Relaxed point defects in BaGeGa2S6 (P1)

Each is one defect in a periodic cell, named by the atoms that it adds and removes. Nearby atoms may have rearranged, and its site needn't be the most stable one. Unless it was free, the lattice is the bulk crystal's, which may come from another functional.

Ga in place of one Ge atom (Ba12Ga25Ge11S72, charge -1), relaxed in r2SCAN:
120
Lattice="13.8418 1.3512 -5.745 1.4729 8.994 -12.1059 9.3064 11.1585 6.1233" pbc="T T T"
S 13.344 9.022 -15.382
Ga 12.12 10.938 -15.164
S 9.962 10.454 -14.689
S 16.324 10.465 -14.594
Ga 15.311 12.507 -14.262
S 13.235 12.013 -13.489
S 10.894 7.543 -12.724
S 16.138 13.839 -12.631
Ba 13.832 9.047 -12.018
Ba 8.05 9.16 -11.998
Ba 19.591 15.384 -11.823
S 4.639 10.586 -11.344
S 10.942 10.571 -11.184
S 17.211 10.579 -11.076
S 16.201 16.842 -11.133
Ga 9.912 12.568 -10.87
Ga 10.949 6.312 -10.801
Ga 16.19 12.605 -10.757
Ga 21.49 18.839 -10.69
S 7.731 12.154 -10.449
S 19.31 18.407 -10.274
S 15.029 5.829 -10.165
S 14.023 12.1 -10.217
S 5.774 7.71 -9.561
S 11.093 13.917 -9.457
S 12.122 7.648 -9.374
Ge 4.584 9.602 -9.353
S 17.31 13.96 -9.281
Ga 9.86 15.814 -9.291
Ga 10.879 9.532 -9.188
Ge 17.215 9.617 -9.088
Ge 16.197 15.884 -9.138
S 7.719 15.362 -8.757
S 8.735 9.087 -8.664
S 14.056 15.395 -8.602
S 15.084 9.123 -8.526
S 20.306 15.357 -8.491
Ga 8.842 4.864 -8.373
Ga 7.799 11.125 -8.449
Ge 13.027 17.38 -8.322
Ga 19.386 17.401 -8.263
Ge 15.083 4.848 -8.182
Ge 14.056 11.106 -8.244
S 5.64 10.661 -7.711
S 6.672 4.41 -7.616
S 10.988 16.92 -7.585
S 13.037 4.387 -7.455
S 12.023 10.638 -7.487
S 17.218 16.957 -7.501
S 18.237 10.668 -7.436
S 3.301 6.172 -6.861
S 8.611 12.44 -6.793
S 9.644 6.17 -6.707
S 14.866 12.427 -6.651
S 13.853 18.692 -6.736
S 15.927 6.166 -6.619
Ba 11.543 13.873 -6.062
Ba 6.816 7.807 -6.008
Ba 12.615 7.526 -5.943
Ba 13.644 1.436 -5.769
Ba 18.389 14.059 -5.81
S 8.67 15.484 -5.278
S 9.707 9.219 -5.188
S 10.712 2.946 -5.09
S 15.96 9.196 -5.063
S 14.951 15.458 -5.135
S 21.277 15.467 -5.017
Ga 3.35 4.952 -4.924
Ga 8.666 11.212 -4.868
Ga 9.683 4.942 -4.778
Ga 13.917 17.466 -4.799
Ga 15.921 4.932 -4.67
Ga 14.923 11.195 -4.722
S 7.503 4.527 -4.355
S 6.485 10.795 -4.446
S 11.748 16.976 -4.311
S 18.075 17.043 -4.253
S 13.786 4.533 -4.176
S 12.761 10.736 -4.198
S 19.085 10.778 -4.173
S 4.503 6.349 -3.533
S 10.856 6.29 -3.357
S 9.84 12.557 -3.445
S 17.108 6.338 -3.291
S 16.071 12.591 -3.327
Ga 8.605 14.452 -3.28
Ge 4.389 2.007 -3.243
Ga 9.629 8.187 -3.188
Ge 15.974 8.241 -3.065
Ge 14.951 14.511 -3.135
Ga 21.207 14.425 -3.021
S 7.487 7.735 -2.667
S 12.816 14.015 -2.588
S 13.837 7.754 -2.505
S 19.067 13.981 -2.477
Ga 7.573 3.5 -2.352
Ga 6.562 9.774 -2.443
Ge 11.792 16.008 -2.323
Ge 12.812 9.741 -2.222
Ga 19.169 9.763 -2.164
S 5.4 3.068 -1.595
S 9.752 15.552 -1.577
S 10.774 9.279 -1.479
S 16.994 9.303 -1.42
S 7.372 11.073 -0.778
S 8.379 4.807 -0.689
S 13.623 11.064 -0.633
S 19.982 11.072 -0.51
Ba 11.384 6.145 0.012
Ba 5.569 6.432 0.03
Ba 10.307 12.498 -0.036
Ba 17.156 12.677 0.23
S 8.464 7.854 0.817
S 13.693 14.106 0.877
Ga 7.425 9.844 1.151
Ga 13.678 9.836 1.306
S 11.513 9.378 1.806
S 8.604 11.186 2.569
S 14.817 11.247 2.69
S 11.559 12.66 3.401
